Relaxed structures from a DFT study of these cases:
- a Ga vacancy near the interface of amorphous Al2O3 on amorphous InGa3Zn2O8
- a Ga vacancy with added 3 H near the interface of amorphous Al2O3 on amorphous InGa3Zn2O8

They can include metastable forms and reference structures, such as a clean host or a free molecule. Learned potentials proposed many of the starting structures, and made any amorphous part.

A periodic cell (Al52Ga29H3In10O158Zn20), relaxed in r2SCAN:
272
Lattice="11 0 0 0 11 0 0 0 25.3497" pbc="T T T"
Ga 8.355 3.863 0.245
O 7.87 9.338 0.248
O 0.263 9.879 0.294
In 2.507 3.887 0.432
Zn 7.562 0.288 0.709
Zn 3.59 0.669 0.674
O 5.723 7.169 0.88
Ga 5.55 5.198 0.952
Ga 3.341 7.308 1.021
Ga 9.58 9.048 0.958
O 3.692 5.462 1.143
O 5.78 3.138 1.219
O 8.928 5.424 1.186
In 10.947 6.15 1.231
O 1.464 7.701 1.205
O 8.976 2.78 1.627
O 2.985 2.282 1.678
Zn 10.923 2.843 1.702
O 3.274 10.102 1.726
O 0.362 0.958 1.772
Zn 1.429 9.716 1.904
O 6.276 0.291 2.171
O 8.991 10.517 2.159
O 0.781 4.449 2.321
O 9.879 7.752 2.366
Ga 6.041 2.03 2.623
O 3.913 7.818 2.745
O 6.031 5.426 2.793
Zn 8.322 6.353 2.819
Ga 10.296 0.346 3.171
Ga 5.635 7.242 3.151
O 7.295 7.948 3.205
Zn 8.675 3.607 3.301
Ga 3.851 9.841 3.439
Ga 2.823 1.98 3.453
In 7.305 9.975 3.482
O 0.385 9.804 3.62
O 4.658 2.472 3.887
Zn 4.816 4.5 3.902
O 1.029 6.71 3.902
O 7.287 2.346 3.957
Ga 10.761 8.029 3.983
O 2.857 0.318 4.129
Ga 1.289 4.807 4.062
O 10.012 1.816 4.296
O 8.761 5.168 4.337
Zn 2.899 7.093 4.358
O 5.425 9.804 4.387
O 1.738 2.912 4.563
O 3.14 5.135 4.649
O 5.113 7.2 5.041
O 2.979 8.898 5.043
O 8.679 10.623 4.964
Zn 1.62 10.303 5.136
Ga 8.333 1.465 5.253
Ga 5.508 2.373 5.589
O 5.978 4.175 5.614
O 10.147 7.972 5.698
Zn 10.736 2.898 5.827
O 0.567 4.688 5.821
Ga 4.688 8.857 5.927
O 6.702 1.122 6.205
In 7.888 4.923 6.257
Zn 4.967 5.815 6.296
O 8.803 2.82 6.529
In 2.488 3.81 6.475
Zn 10.81 6.277 6.655
In 9.126 9.504 6.723
O 0.628 10.268 6.74
O 4.056 2.365 6.755
O 4.581 10.442 6.994
O 7.097 9.113 7.206
O 0.966 2.455 7.411
Ga 6.346 10.777 7.482
O 3.788 5 7.622
O 9.264 5.67 7.551
O 6.399 5.991 7.604
O 1.404 7.003 7.563
Zn 1.53 0.626 7.721
O 4.312 8.052 7.7
Ga 0.892 8.715 7.778
O 8.801 0.188 8.11
Zn 3.118 6.646 8.43
Ga 4.419 1.916 8.504
In 8.025 2.197 8.5
O 10.155 8.799 8.505
Ga 3.895 9.758 8.652
O 6.107 1.175 8.762
In 6.239 7.779 8.772
O 3.134 0.667 8.864
Ga 5.454 4.82 8.914
O 2.097 9.341 9.001
O 7.127 3.992 9.113
Ga 0.367 2.751 9.178
Zn 8.832 5.109 9.337
O 9.643 3.18 9.553
O 5.543 9.701 9.601
O 0.252 0.857 9.668
O 4.457 3.309 9.704
O 1.57 3.99 9.752
O 4.808 6.338 9.835
Ga 9.596 10.903 9.799
O 7.831 7.276 10.028
H 1.78 7.933 10.048
Ga 9.581 7.863 9.994
Zn 1.905 0.045 10.35
O 10.18 6.197 10.425
Zn 6.297 0.252 10.612
O 8.225 0.977 10.59
O 1.902 7.325 10.81
Ga 3.009 3.423 10.857
O 9.87 9.468 11.02
In 0.899 5.407 11.312
O 3.046 9.925 11.364
O 2.412 1.772 11.485
In 9.214 2.569 11.663
Zn 4.338 6.436 11.732
Zn 7.863 6.342 11.807
O 3.051 4.881 11.946
O 5.318 1.181 12.036
O 0.072 3.495 12.112
O 8.275 4.461 12.091
Ga 2.214 8.579 12.24
Zn 3.65 0.354 12.523
H 6.003 4.309 12.581
O 6.088 6.579 12.742
Ga 1.032 1.597 12.776
O 10.247 1.056 12.865
O 8.445 7.936 12.917
Ga 9.835 9.172 12.903
O 3.523 7.651 13.074
O 0.597 8.421 13.213
Ga 6.149 1.988 13.409
O 0.53 5.705 13.393
O 1.929 0.061 13.488
O 6.016 3.966 13.489
O 7.963 2.22 13.597
Ga 6.708 8.23 13.589
Al 8.105 4.104 13.807
H 3.671 5.256 13.774
O 6.454 10.024 13.757
Al 0.232 4.056 13.903
O 1.37 2.733 14.116
Al 0.627 7.086 14.438
O 9.671 10.065 14.496
O 9.637 3.865 14.61
O 4.054 5.601 14.616
Ga 9.47 0.963 14.659
Al 5.886 5.59 14.693
O 7.696 5.608 14.709
Al 3.708 7.541 14.861
O 5.485 1.47 15.06
O 5.698 7.469 15.081
Al 1.971 10.505 15.142
O 3.313 9.325 15.152
O 2.089 6.795 15.349
Al 6.423 10.873 15.286
O 10.271 7.319 15.509
O 3.197 3.456 15.71
O 8.002 0.45 15.877
Al 1.571 2.521 15.88
O 0.784 4.288 15.91
Al 2.475 5.082 15.883
Al 8.649 6.58 15.941
O 10.553 1.851 16.001
O 8.167 8.352 16.02
Al 9.903 9.048 16.02
O 2.353 0.936 16.082
Al 4.755 2.82 16.139
O 5.862 4.25 16.135
O 0.664 9.702 16.064
Al 9.877 3.559 16.424
O 5.707 9.792 16.459
Al 6.502 8.143 16.711
Al 4.052 9.386 16.766
O 8.085 2.923 16.948
O 9.098 5.156 16.937
O 4.097 7.65 17.005
O 6.999 6.414 17.144
Al 7.304 4.539 17.228
Al 8.002 1.26 17.467
O 2.622 5.314 17.626
O 4.439 2.014 17.658
O 2.948 10.211 17.737
O 1.621 2.555 17.819
Al 1.186 9.645 17.78
Al 2.795 1.058 17.93
Al 2.916 6.979 18.148
O 10.213 9.129 18.094
O 10.396 3.459 18.232
O 1.455 7.972 18.228
O 6.594 0.608 18.319
Al 1.27 4.327 18.389
O 6.849 8.543 18.436
O 9.389 0.827 18.495
Al 10.984 1.787 18.533
O 0.933 0.2 18.614
O 0.204 5.722 18.648
Al 9.513 5.043 18.928
Al 7.339 6.861 18.913
O 7.54 4.782 19.026
Al 10.823 7.437 18.954
O 9.079 6.876 19.081
Al 5.239 1.586 19.209
Al 6.443 10.069 19.355
Al 9.505 10.256 19.35
O 3.505 0.975 19.665
O 4.805 9.362 19.699
O 3.526 6.804 19.779
O 6.042 2.929 20.149
O 1.981 4.223 20.093
O 6.043 6.461 20.079
O 8.01 10.021 20.228
O 0.538 1.892 20.262
Al 1.036 0.146 20.493
Al 6.254 4.718 20.496
O 5.805 0.48 20.63
O 2.192 9.76 20.624
O 9.821 4.709 20.669
O 0.252 7.532 20.677
Al 4.978 7.83 20.657
Al 3.866 10.512 20.679
Al 3.014 5.498 20.832
O 10.486 10.328 20.789
Al 1.377 3.016 21.261
O 4.45 4.633 21.427
Al 6.64 1.836 21.491
Al 0.087 5.843 21.502
Al 1.801 8.147 21.544
O 6.298 8.54 21.702
O 1.84 6.235 21.918
O 3.657 8.135 21.919
Al 7.666 9.536 21.903
O 8.323 2.329 21.995
O 7.26 4.879 22.035
Al 8.953 4.205 22.158
O 1.072 0.397 22.293
O 2.761 2.438 22.271
O 0.446 3.947 22.394
O 3.996 10.912 22.498
Al 10.688 10.164 22.603
Al 4.204 3.395 22.675
O 9.164 9.039 22.73
O 9.854 6.032 22.766
O 7.178 0.061 22.877
O 5.697 2.46 22.86
Al 2.555 0.807 23.054
O 0.885 8.82 23.052
Al 8.502 1.318 23.468
Al 6.645 5.743 23.464
Al 4.28 7.893 23.519
Al 5.453 10.764 23.549
O 5.075 6.375 23.596
Al 9.308 7.459 23.559
O 10.01 0.454 23.895
O 9.306 3.78 23.965
Al 0.073 3.952 24.076
O 7.651 7.082 24.068
O 5.436 9.118 24.217
O 4.093 3.474 24.442
O 2.139 0.539 24.71
O 2.936 8.006 24.664
Al 5.752 2.575 24.777
O 6.689 4.54 24.84
Al 1.103 8.38 24.792
O 5.162 0.848 24.906
O 7.581 1.89 24.88
O 0.967 5.152 24.996
O 10.322 7.681 25.006
O 0.538 2.582 25.098
Al 6.654 8.159 25.104
Al 0.428 0.737 25.237

A periodic cell (Al52Ga29H3In10O158Zn20, charge +3, net moment 1 μB), relaxed in HSE06:
272
Lattice="11 0 0 0 11 0 0 0 25.3497" pbc="T T T"
Ga 8.394 3.834 0.131
O 7.825 9.345 0.22
In 2.556 3.839 0.335
O 0.324 9.869 0.257
Zn 7.378 0.285 0.607
O 5.585 7.144 0.625
Zn 3.641 0.612 0.684
Ga 5.653 5.234 0.929
Ga 9.588 9.088 0.855
O 8.949 5.417 1.023
Ga 3.513 7.3 1.016
In 10.964 6.175 1.133
O 5.84 3.181 1.184
O 1.56 7.66 1.176
O 3.74 5.347 1.26
O 9.062 2.741 1.468
Zn 0.001 2.857 1.565
O 0.423 0.977 1.685
O 3.046 2.292 1.68
O 3.356 10.01 1.731
Zn 1.491 9.62 1.861
O 9 10.487 2.101
O 6.303 0.385 2.242
O 9.861 7.776 2.241
O 0.687 4.494 2.279
Ga 6.049 2.139 2.645
Zn 8.313 6.358 2.61
O 5.973 5.435 2.826
O 4.015 7.711 2.827
Ga 10.326 0.352 3.018
Zn 8.802 3.512 3.135
Zn 4.241 4.59 3.186
O 7.268 7.873 3.159
Ga 3.93 9.771 3.449
In 7.315 9.912 3.369
Ga 2.839 1.947 3.453
O 0.398 9.826 3.549
Ga 5.662 7.151 3.561
O 4.638 2.67 3.854
O 0.882 6.803 3.941
Ga 10.624 8.118 3.894
O 7.275 2.534 3.986
Ga 1.064 4.907 4.003
O 2.98 0.285 4.109
O 8.935 5.143 4.06
O 9.938 1.765 4.165
Zn 2.764 7.113 4.301
O 5.493 9.604 4.382
O 1.652 2.837 4.512
O 2.931 5.158 4.453
O 8.548 10.602 4.927
Zn 1.673 10.261 5.048
O 3.036 8.841 5.077
Ga 8.278 1.431 5.162
O 5.224 7.082 5.38
Ga 5.541 2.577 5.526
O 9.917 8.026 5.568
Zn 10.841 2.72 5.667
O 0.376 4.67 5.725
In 8.172 4.701 5.884
Ga 4.738 8.816 6.013
O 6.625 1.174 6.091
O 6.23 4.167 6.11
In 2.424 3.839 6.27
O 8.89 2.718 6.462
Zn 10.625 6.346 6.467
In 8.897 9.473 6.648
O 0.624 10.381 6.612
O 4.044 2.472 6.651
Zn 5.147 5.652 6.68
O 4.508 10.457 6.975
O 6.899 9.134 7.216
O 1.006 2.505 7.343
O 8.985 5.795 7.374
Ga 6.266 10.889 7.392
O 3.448 5.092 7.461
O 1.058 7.158 7.488
Zn 1.577 0.672 7.624
Ga 0.732 8.903 7.718
Zn 2.851 6.799 7.805
O 4.227 8.109 7.859
O 8.621 0.189 8.058
Ga 4.373 2.01 8.373
In 8.025 2.225 8.398
O 9.998 8.929 8.417
O 5.899 6.009 8.466
O 6.06 1.299 8.675
Ga 3.812 9.852 8.652
O 3.108 0.778 8.852
O 1.995 9.441 8.909
In 6.166 7.986 8.951
Ga 0.346 2.726 9.064
Zn 8.793 5.141 9.145
O 9.673 3.275 9.414
O 0.188 0.868 9.496
O 7.279 3.855 9.527
Ga 5.664 4.648 9.597
O 5.43 9.842 9.639
O 4.351 3.317 9.738
Ga 9.544 10.972 9.704
O 1.475 3.932 9.897
Ga 9.502 8.037 9.939
H 1.66 7.428 10.039
O 7.762 7.584 10.187
Zn 1.781 10.953 10.273
O 9.973 6.293 10.372
Zn 6.263 0.386 10.549
O 8.215 1.079 10.52
Ga 2.865 3.14 10.82
O 1.822 7.013 10.895
O 9.945 9.573 10.942
O 5.202 6.907 11.151
In 0.536 5.274 11.27
O 5.207 5.613 11.306
O 2.952 9.798 11.296
O 2.233 1.548 11.448
In 8.95 2.778 11.523
Zn 8.307 6.544 11.865
O 5.301 1.1 12.079
Ga 2.186 8.42 12.13
O 10.787 3.449 12.168
O 8.224 4.684 12.185
O 2.962 4.117 12.4
Zn 3.67 0.178 12.465
H 4.342 7.563 12.489
O 10.314 0.607 12.864
Ga 0.993 1.349 12.861
Ga 10.046 9.565 12.871
O 8.591 8.123 12.976
H 2.446 3.578 13.07
O 3.602 7.684 13.111
O 0.631 8.446 13.157
Zn 4.545 4.742 13.289
O 0.45 5.679 13.318
Ga 6.216 1.863 13.455
O 8.091 2.137 13.525
O 6.094 3.72 13.599
O 2.05 10.983 13.558
Al 7.857 4.177 13.839
Al 0.074 4.047 13.945
O 1.344 2.743 13.964
O 6.658 10.323 13.984
Ga 7.354 8.686 14.201
Al 0.636 7.083 14.349
O 9.588 10.017 14.634
Ga 9.374 0.945 14.668
O 9.458 4.054 14.675
O 7.526 5.725 14.762
O 4.306 5.784 14.927
Al 3.828 7.602 14.953
O 5.866 7.719 15.077
O 5.502 1.523 15.165
O 2.143 6.828 15.178
O 3.468 9.366 15.222
Al 2.111 10.505 15.227
Al 6.417 0.051 15.546
O 3.249 3.503 15.546
O 10.333 7.307 15.495
Al 5.938 5.88 15.64
O 0.829 4.334 15.736
O 10.537 1.955 15.824
Al 1.576 2.587 15.791
Al 2.564 5.153 15.774
Al 8.769 6.503 15.829
O 8.044 0.51 16.025
O 8.202 8.291 15.995
O 2.349 1.021 16.058
Al 10.044 9.04 16.083
O 0.757 9.69 16.058
Al 4.754 2.844 16.175
Al 9.794 3.552 16.424
O 5.859 4.228 16.47
O 5.777 9.847 16.628
Al 6.584 8.252 16.851
Al 4.128 9.404 16.889
O 9.021 5.192 16.983
O 4.132 7.651 16.997
O 8.124 2.919 17.055
O 6.79 6.435 17.19
Al 7.345 4.455 17.423
O 2.628 5.346 17.528
Al 8.03 1.277 17.61
O 4.404 2.03 17.673
O 2.935 10.28 17.674
O 1.625 2.627 17.757
Al 1.227 9.683 17.793
Al 2.781 1.115 17.917
Al 2.92 6.98 18.125
O 10.247 9.163 18.051
O 10.425 3.511 18.186
O 1.489 8.006 18.227
Al 1.313 4.375 18.347
O 6.605 0.628 18.387
O 9.482 0.895 18.512
O 6.971 8.545 18.541
O 0.963 0.257 18.592
Al 0.037 1.86 18.558
O 0.24 5.761 18.577
Al 9.584 5.089 18.944
Al 7.37 6.846 19.009
Al 10.866 7.455 18.964
O 7.588 4.845 19.123
O 9.118 6.897 19.069
Al 5.227 1.575 19.214
Al 9.596 10.322 19.337
O 4.747 9.381 19.532
Al 6.468 10.026 19.543
O 3.478 0.99 19.665
O 3.57 6.8 19.727
O 2.03 4.274 20.041
O 6.082 2.911 20.132
O 6.056 6.468 20.141
O 8.12 10.215 20.227
O 0.598 1.936 20.258
Al 1.106 0.186 20.48
Al 6.235 4.704 20.539
O 5.761 0.462 20.647
Al 4.976 7.871 20.557
O 2.21 9.769 20.578
Al 3.882 10.508 20.646
O 9.904 4.715 20.657
O 0.295 7.507 20.676
Al 3.072 5.52 20.814
O 10.582 10.318 20.76
Al 1.466 3.059 21.221
O 6.367 8.795 21.346
O 4.479 4.593 21.376
Al 6.686 1.8 21.47
Al 0.175 5.825 21.535
Al 1.839 8.173 21.512
O 3.714 8.217 21.841
O 8.365 2.338 21.921
O 1.932 6.284 21.906
Al 7.768 9.638 21.864
O 7.304 4.861 22.015
Al 8.978 4.182 22.092
O 1.114 0.418 22.279
O 2.804 2.447 22.251
O 0.582 4.03 22.349
O 4.012 10.931 22.471
Al 4.254 3.373 22.636
Al 10.755 10.174 22.578
O 9.218 9.053 22.695
O 7.235 0.123 22.834
O 5.725 2.421 22.835
O 9.908 6.003 22.775
Al 2.594 0.82 23.034
O 0.951 8.833 23.027
O 5.126 6.404 23.343
Al 8.594 1.409 23.439
Al 6.682 5.756 23.406
Al 4.293 7.894 23.446
Al 9.356 7.461 23.505
Al 5.492 10.812 23.465
O 10.062 0.47 23.867
O 9.384 3.67 23.863
Al 0.139 3.961 24.007
O 7.675 7.119 23.974
O 5.497 9.128 24.038
O 4.153 3.475 24.4
O 3.005 7.964 24.642
O 2.221 0.527 24.695
Al 5.793 2.58 24.743
O 7.597 1.935 24.821
O 6.723 4.573 24.784
Al 1.18 8.368 24.759
O 5.261 0.812 24.921
O 10.369 7.703 24.946
O 0.662 2.583 25
O 1.024 5.133 24.968
Al 6.647 8.172 24.991
Al 0.498 0.723 25.178

A periodic cell (Al52Ga29H3In10O158Zn20, charge +2), relaxed in HSE06:
272
Lattice="11 0 0 0 11 0 0 0 25.3497" pbc="T T T"
Ga 8.409 3.832 0.133
O 7.838 9.339 0.231
O 0.341 9.86 0.265
In 2.572 3.836 0.357
Zn 7.394 0.284 0.614
O 5.597 7.136 0.637
Zn 3.651 0.584 0.699
Ga 9.605 9.077 0.864
Ga 5.664 5.227 0.955
O 8.965 5.418 1.005
Ga 3.528 7.299 1.041
In 10.977 6.167 1.131
O 5.85 3.17 1.198
O 1.571 7.648 1.177
O 3.755 5.341 1.276
O 9.088 2.728 1.45
Zn 0.024 2.848 1.567
O 0.437 0.969 1.693
O 3.058 2.272 1.682
O 3.384 9.971 1.742
Zn 1.514 9.598 1.874
O 9.025 10.476 2.109
O 6.319 0.375 2.243
O 9.879 7.764 2.243
O 0.713 4.488 2.273
Zn 8.325 6.325 2.612
Ga 6.054 2.127 2.665
O 5.987 5.432 2.849
O 4.029 7.685 2.859
Ga 10.351 0.335 3.037
Zn 8.838 3.428 3.152
Zn 4.265 4.594 3.229
O 7.294 7.846 3.17
In 7.34 9.892 3.362
Ga 2.853 1.94 3.462
Ga 3.959 9.729 3.474
Ga 5.682 7.151 3.614
O 0.427 9.813 3.556
O 4.648 2.661 3.874
O 0.914 6.809 3.936
Ga 10.641 8.109 3.9
O 7.29 2.501 3.995
Ga 1.07 4.914 4.002
O 8.949 5.091 4.029
O 3.026 0.272 4.095
O 9.93 1.743 4.174
Zn 2.791 7.11 4.387
O 5.538 9.552 4.379
O 1.656 2.824 4.509
O 2.932 5.151 4.466
O 8.552 10.567 4.942
O 3.108 8.842 5.118
Zn 1.734 10.248 5.051
Ga 8.254 1.386 5.198
O 5.245 7.05 5.431
Ga 5.511 2.529 5.572
O 9.896 8.002 5.551
Zn 10.838 2.703 5.671
O 0.363 4.662 5.71
In 8.145 4.662 5.838
O 6.6 1.132 6.114
O 6.212 4.128 6.132
Ga 4.865 8.818 6.085
In 2.403 3.852 6.282
O 8.877 2.688 6.467
Zn 10.605 6.327 6.492
In 8.795 9.366 6.643
O 0.658 10.445 6.573
O 4.004 2.471 6.676
Zn 5.158 5.621 6.768
O 4.546 10.464 7.014
O 6.8 9.05 7.181
O 0.998 2.513 7.338
O 8.927 5.792 7.305
O 1.072 7.229 7.369
O 3.406 5.124 7.459
Ga 6.318 10.875 7.522
Zn 1.637 0.701 7.599
Ga 0.722 8.959 7.665
Zn 2.83 6.832 7.838
O 4.231 8.109 7.956
O 8.427 0.134 8.058
Ga 4.36 2.062 8.412
In 7.998 2.278 8.408
O 9.998 9.01 8.394
O 5.884 5.957 8.552
O 6.049 1.384 8.702
Ga 3.818 9.874 8.673
O 3.118 0.794 8.873
O 1.981 9.473 8.876
Ga 0.315 2.722 9.057
Zn 8.699 5.301 9.138
In 6.108 7.932 9.086
O 9.649 3.321 9.34
O 0.129 0.856 9.45
O 5.514 9.903 9.602
O 7.293 3.878 9.68
Ga 9.49 10.951 9.664
O 4.332 3.335 9.786
Ga 5.652 4.687 9.808
O 1.455 3.901 9.903
Ga 9.614 8.003 9.918
H 1.598 7.393 10.05
O 7.899 7.427 9.972
O 10.216 6.293 10.06
Zn 1.735 10.954 10.247
O 8.22 1.122 10.495
Zn 6.284 0.46 10.569
Ga 2.84 3.143 10.848
O 1.871 6.988 10.881
O 9.913 9.562 10.922
In 0.504 5.27 11.248
O 2.962 9.811 11.249
O 2.185 1.536 11.431
In 8.829 2.955 11.406
O 5.132 5.599 11.376
O 5.708 6.929 11.464
Zn 7.721 6.675 11.842
O 5.292 1.136 12.088
O 10.706 3.459 12.145
Ga 2.245 8.399 12.088
O 8.216 4.832 12.202
Zn 3.66 0.197 12.429
O 2.968 4.083 12.434
H 4.47 7.55 12.446
Ga 0.962 1.331 12.847
O 10.308 0.552 12.886
O 8.502 8.158 12.926
Ga 10.02 9.544 12.854
O 3.691 7.694 13.046
H 2.475 3.553 13.114
O 0.65 8.445 13.108
Zn 4.6 4.86 13.156
O 0.464 5.665 13.296
Ga 6.209 1.913 13.462
O 8.086 2.175 13.486
O 2.055 10.986 13.538
O 6.091 3.756 13.634
Al 7.851 4.223 13.82
Al 0.038 4.044 13.907
O 1.286 2.727 13.956
O 6.624 10.341 13.99
Ga 7.343 8.717 14.212
Al 0.641 7.085 14.297
Ga 9.353 0.949 14.629
O 9.543 9.991 14.628
O 9.442 4.098 14.678
O 7.502 5.737 14.784
O 4.298 5.777 14.903
Al 3.841 7.596 14.892
O 2.148 6.835 15.129
O 5.853 7.728 15.091
O 5.486 1.541 15.166
O 3.452 9.356 15.192
Al 2.096 10.502 15.199
O 10.337 7.31 15.449
Al 6.396 0.071 15.546
O 3.215 3.494 15.551
Al 5.913 5.876 15.645
O 0.807 4.333 15.736
Al 2.56 5.157 15.741
O 10.504 1.958 15.817
Al 1.549 2.587 15.776
Al 8.786 6.493 15.79
O 8.029 0.531 16.007
O 2.321 1.013 16.049
O 8.197 8.268 16.005
O 0.745 9.69 16.043
Al 10.034 9.03 16.065
Al 4.734 2.859 16.164
Al 9.793 3.571 16.413
O 5.834 4.234 16.492
O 5.766 9.856 16.63
Al 6.564 8.243 16.848
Al 4.114 9.4 16.847
O 9.016 5.217 16.99
O 4.129 7.656 16.998
O 8.12 2.942 17.056
O 6.749 6.43 17.217
Al 7.333 4.479 17.419
O 2.613 5.359 17.504
Al 8.034 1.295 17.591
O 4.395 2.029 17.664
O 2.937 10.276 17.662
O 1.615 2.622 17.754
Al 1.223 9.684 17.775
Al 2.776 1.112 17.901
O 10.242 9.162 18.047
Al 2.919 6.986 18.116
O 10.422 3.518 18.182
O 1.484 8.01 18.223
Al 1.305 4.38 18.323
O 6.611 0.642 18.379
O 9.477 0.898 18.508
O 6.966 8.554 18.536
O 0.959 0.25 18.589
Al 0.036 1.863 18.551
O 0.235 5.768 18.582
Al 9.577 5.095 18.943
Al 7.363 6.853 19.004
Al 10.861 7.461 18.965
O 7.588 4.848 19.128
O 9.113 6.905 19.088
Al 5.224 1.585 19.204
Al 9.594 10.324 19.331
Al 6.47 10.046 19.516
O 4.758 9.386 19.556
O 3.477 0.991 19.659
O 3.567 6.803 19.723
O 2.032 4.272 20.026
O 6.077 2.919 20.132
O 6.057 6.472 20.148
O 8.116 10.206 20.223
O 0.599 1.933 20.255
Al 1.108 0.183 20.475
Al 6.24 4.711 20.54
O 5.767 0.471 20.64
Al 4.982 7.875 20.569
O 2.217 9.77 20.585
Al 3.887 10.517 20.647
O 9.904 4.713 20.655
O 0.298 7.513 20.677
Al 3.071 5.519 20.803
O 10.58 10.322 20.759
Al 1.473 3.058 21.21
O 4.477 4.595 21.378
O 6.365 8.777 21.387
Al 6.684 1.81 21.467
Al 0.174 5.825 21.527
Al 1.846 8.169 21.513
O 8.366 2.334 21.923
O 1.93 6.276 21.899
O 3.715 8.202 21.853
Al 7.769 9.631 21.863
O 7.307 4.859 22.022
Al 8.984 4.183 22.095
O 2.808 2.446 22.249
O 1.12 0.416 22.278
O 0.586 4.023 22.344
O 4.021 10.931 22.472
Al 4.256 3.377 22.641
Al 10.761 10.17 22.578
O 9.224 9.049 22.693
O 7.24 0.115 22.837
O 5.729 2.425 22.837
O 9.909 6.004 22.77
Al 2.599 0.818 23.036
O 0.96 8.831 23.03
Al 8.595 1.397 23.438
Al 6.689 5.75 23.419
O 5.132 6.394 23.356
Al 9.361 7.459 23.508
Al 4.302 7.885 23.456
Al 5.499 10.802 23.47
O 10.067 0.46 23.868
O 9.396 3.667 23.861
Al 0.155 3.943 24.006
O 7.682 7.114 23.984
O 5.499 9.123 24.056
O 4.157 3.47 24.406
O 2.234 0.511 24.697
O 3.017 7.956 24.653
O 7.602 1.929 24.82
Al 5.798 2.576 24.752
O 6.73 4.566 24.797
Al 1.195 8.363 24.763
O 5.264 0.807 24.921
O 10.381 7.699 24.943
O 0.675 2.567 24.998
O 1.038 5.118 24.965
Al 6.655 8.167 25.005
Al 0.511 0.71 25.188
